Relaxed point defects in Pt3Si2 (Cmcm)

Each is one defect in a periodic cell, named by the atoms that it adds and removes. Nearby atoms may have rearranged, and its site needn't be the most stable one. Unless it was free, the lattice is the bulk crystal's, which may come from another functional.

One interstitial Be atom (BePt48Si32), relaxed in r2SCAN with the lattice free:
81
Lattice="-6.5732 0 -7.5064 0 0 15.0128 13.1463 12.23 7.5064" pbc="T T T"
Si -3.277 0.074 -3.602
Pt -5.087 0.484 -1.879
Pt -1.462 0.484 -1.893
Si -1.602 2.957 -1.887
Pt 0.012 4.196 -0.429
Pt 4.865 10.236 -0.434
Si -3.272 0.074 -0.171
Si 1.652 6.117 -0.02
Pt -1.624 1.983 0.441
Pt 3.276 8.033 0.42
Be 0.012 0.967 1.867
Si 3.316 3.138 1.867
Si 0.012 3.311 1.867
Pt 3.29 5.611 1.867
Pt 0.012 5.717 1.867
Si 4.896 9.256 1.867
Pt -1.624 1.983 3.293
Pt 1.648 1.983 3.293
Pt 3.276 8.033 3.314
Pt 6.585 8.082 3.294
Si 4.945 6.11 3.741
Si 1.652 6.117 3.754
Si 6.585 11.942 3.807
Si -3.272 0.074 3.905
Pt 3.303 4.148 4.192
Pt 0.012 4.196 4.164
Pt 4.865 10.236 4.168
Pt 8.305 10.236 4.168
Pt -5.087 0.484 5.613
Pt -1.462 0.484 5.627
Si -1.602 2.957 5.621
Si 1.626 2.957 5.621
Pt 3.298 6.557 5.62
Pt 6.585 6.632 5.616
Si 3.298 9.012 5.62
Si 6.585 9.111 5.611
Pt 3.294 4.148 7.049
Pt 0.012 4.176 7.064
Pt 4.917 10.278 7.057
Pt 8.253 10.278 7.057
Si -3.277 0.074 7.336
Si 1.652 6.11 7.5
Si 4.945 6.117 7.487
Si 6.585 12.165 7.679
Pt -1.608 1.962 7.938
Pt 1.631 1.962 7.938
Pt 3.321 8.033 7.927
Pt 6.585 8.106 7.937
Si 3.281 3.138 9.373
Si 0.012 3.183 9.373
Pt 0.012 5.647 9.373
Pt 3.307 5.611 9.373
Si 4.923 9.292 9.373
Si 8.247 9.292 9.373
Pt 8.404 11.767 9.373
Pt 11.303 11.762 9.373
Pt -1.608 1.962 10.809
Pt 1.631 1.962 10.809
Pt 3.321 8.033 10.82
Pt 6.585 8.106 10.81
Si 6.585 12.165 11.068
Si 1.652 6.11 11.247
Si 4.945 6.117 11.26
Pt 3.294 4.148 11.698
Pt 0.012 4.176 11.683
Pt 4.917 10.278 11.69
Pt 8.253 10.278 11.69
Si 1.626 2.957 13.125
Pt 3.298 6.557 13.127
Pt 6.585 6.632 13.131
Si 3.298 9.012 13.127
Si 6.585 9.111 13.135
Pt 3.303 4.148 14.555
Pt 8.305 10.236 14.579
Si 6.585 11.942 14.94
Si 4.945 6.11 15.006
Pt 1.648 1.983 15.453
Pt 6.585 8.082 15.453
Si 8.274 9.256 16.88
Pt 8.44 11.762 16.88
Pt 11.339 11.767 16.88
